Relaxed structures from a DFT study of C on O's site next to Ga on Al's site in Al2O3 (R-3c)

They can include metastable forms, forms that only their symmetry keeps from distorting, and reference structures, such as a clean host or a free molecule. Many lattices were held, and may come from another functional. Learned potentials proposed many of the starting structures, and made any amorphous part.

A supercell with the defect (75 Al, 1 C, 1 Ga and 113 O atoms, charge -2), relaxed in r2SCAN:
190
Lattice="4.7596 10.9917 -4.3321 7.1393 -9.6178 -4.3321 -11.8989 -1.374 -4.3321" pbc="T T T"
Al 0.027 -0.124 -11.08
Al -2.358 1.36 -10.59
Al 2.368 1.369 -10.606
O -1.031 -4.185 -9.778
O 1.73 -2.72 -9.84
O 4.067 -1.238 -9.754
O 4.031 1.278 -9.757
O -3.1 2.847 -9.76
O -3.106 5.379 -9.756
O -3.162 -5.403 -9.748
O -3.132 -2.85 -9.739
O -3.301 -0.001 -9.744
O 1.462 0.019 -9.741
O 6.223 0.013 -9.748
O -0.729 1.249 -9.727
O 1.646 2.859 -9.746
O -0.928 4.119 -9.746
O -0.717 -1.3 -9.635
Al 0.082 -2.904 -9.216
Al -4.781 -5.513 -8.904
Al 0.049 -5.546 -8.93
Al -2.423 -1.373 -8.889
Al 7.139 -1.373 -8.908
Al 2.439 -1.319 -8.917
Al -4.756 2.755 -8.925
Al -0.003 2.753 -8.906
Al 4.75 2.775 -8.925
Al -2.388 6.865 -8.899
Al -4.758 -8.266 -8.411
Al -2.42 -4.186 -8.432
Al -4.771 0.009 -8.43
Al -0.014 0.042 -8.411
Al 4.781 0.024 -8.427
Al 9.518 -0.004 -8.439
Al -2.388 4.123 -8.422
Al 2.38 4.136 -8.427
Al -4.761 8.232 -8.434
Ga 2.411 -4.118 -8.24
C 0.619 -4.114 -7.724
O 10.348 -1.373 -7.694
O -6.361 5.535 -7.694
O -6.377 8.217 -7.708
O -3.841 -9.63 -7.574
O -6.408 -8.364 -7.575
O -1.662 -8.37 -7.586
O -4.06 -6.775 -7.565
O 0.729 -6.823 -7.596
O -1.557 -5.552 -7.573
O 3.391 -5.601 -7.559
O -6.232 -5.501 -7.586
O -4.057 -4.24 -7.574
O 5.498 -4.233 -7.572
O -6.407 -2.637 -7.576
O -1.698 -2.624 -7.591
O 7.865 -2.632 -7.582
O 3.208 -2.501 -7.554
O -3.864 -1.36 -7.572
O 5.7 -1.354 -7.577
O 0.923 -1.32 -7.582
O -6.416 -0.115 -7.588
O -1.666 -0.098 -7.558
O 3.126 -0.06 -7.587
O 7.859 -0.096 -7.589
O -4.022 1.476 -7.592
O 0.731 1.506 -7.573
O 5.492 1.499 -7.585
O 10.248 1.472 -7.555
O -6.223 2.701 -7.638
O 8.062 2.747 -7.58
O -1.456 2.751 -7.58
O 3.299 2.76 -7.589
O -4.021 3.998 -7.611
O 0.728 4.016 -7.578
O 5.482 4.013 -7.596
O -1.642 5.601 -7.585
O 3.095 5.607 -7.569
O -3.817 6.862 -7.591
O 0.912 6.873 -7.582
O -1.644 8.132 -7.581
O -4.018 9.727 -7.59
Al 9.582 -2.682 -6.786
Al -7.15 -6.877 -6.74
Al -2.397 -6.89 -6.729
Al 2.355 -6.885 -6.734
Al -4.767 -2.751 -6.732
Al 4.803 -2.731 -6.723
Al -7.144 1.376 -6.749
Al -2.38 1.382 -6.731
Al 2.384 1.396 -6.738
Al 7.142 1.378 -6.745
Al -4.854 5.518 -6.731
Al 0.001 5.503 -6.734
Al 4.753 5.503 -6.735
Al -2.378 9.615 -6.744
Al -0.003 -2.732 -6.608
Al 2.382 -9.618 -6.263
Al -4.768 -5.499 -6.254
Al 4.767 -5.518 -6.253
Al -0.028 -5.415 -6.339
Al -7.143 -1.377 -6.258
Al -2.395 -1.362 -6.254
Al 2.404 -1.355 -6.25
Al 7.155 -1.37 -6.265
Al -4.754 2.739 -6.304
Al -9.53 2.77 -6.256
Al 0.002 2.754 -6.256
Al 4.765 2.755 -6.27
Al -2.399 6.853 -6.259
Al 2.393 6.884 -6.23
Al 7.125 6.878 -6.244
O -5.514 4.167 -5.552
O -10.219 -1.458 -5.465
O 6.229 5.458 -5.474
O 1.605 8.366 -5.456
O 4.023 -9.719 -5.413
O 1.651 -8.138 -5.416
O 6.414 -8.143 -5.405
O 3.845 -6.885 -5.399
O -0.929 -6.849 -5.425
O -3.135 -5.606 -5.393
O 1.651 -5.61 -5.428
O 6.4 -5.623 -5.408
O -5.497 -4.013 -5.414
O 4.025 -4.008 -5.43
O -8.048 -2.747 -5.419
O -3.311 -2.744 -5.415
O 1.471 -2.697 -5.358
O 6.215 -2.744 -5.412
O -5.493 -1.486 -5.415
O -0.745 -1.468 -5.4
O 4.047 -1.467 -5.393
O -7.869 0.103 -5.419
O -3.113 0.113 -5.409
O 1.654 0.123 -5.417
O 6.411 0.114 -5.416
O -10.445 1.374 -5.415
O -5.678 1.356 -5.44
O -0.915 1.375 -5.417
O 3.843 1.383 -5.418
O -7.878 2.612 -5.428
O -3.1 2.624 -5.425
O 1.653 2.644 -5.418
O 6.418 2.63 -5.43
O -0.724 4.232 -5.414
O 4.024 4.221 -5.428
O -3.284 5.48 -5.412
O 1.452 5.501 -5.411
O 4.034 6.746 -5.428
O -0.738 6.757 -5.415
O 6.421 8.364 -5.433
O 3.819 9.622 -5.428
O -0.762 -3.99 -5.335
Al 4.762 -8.252 -4.561
Al 2.372 -4.122 -4.577
Al -9.526 -0.009 -4.577
Al -4.763 0.003 -4.575
Al 0.002 0.009 -4.557
Al 4.764 0.009 -4.568
Al -2.374 4.113 -4.583
Al 2.386 4.128 -4.568
Al -2.401 -4.122 -4.546
Al 4.759 8.24 -4.374
Al 2.381 -6.866 -4.097
Al -4.765 -2.744 -4.086
Al 4.751 -2.742 -4.086
Al -7.15 1.352 -4.101
Al -2.379 1.375 -4.086
Al 2.382 1.374 -4.09
Al 0.005 5.5 -4.083
Al 4.769 5.495 -4.108
Al -0.013 -2.752 -4.03
O 3.113 -5.384 -3.262
O -4.03 -1.257 -3.256
O -6.217 -0.011 -3.257
O -1.462 0.006 -3.251
O 3.306 -0.003 -3.257
O 0.732 1.262 -3.256
O -1.615 2.839 -3.253
O 3.102 2.851 -3.252
O 0.917 4.116 -3.251
O 3.102 5.371 -3.258
O 0.927 -4.125 -3.249
O -1.668 -2.851 -3.231
O 3.115 -2.86 -3.249
O 0.721 -1.254 -3.244
O -4.032 1.255 -3.248
Al -2.377 -1.369 -2.394
Al 2.374 -1.38 -2.398
Al 0.012 2.736 -2.402
Al 0.001 -0.023 -1.901
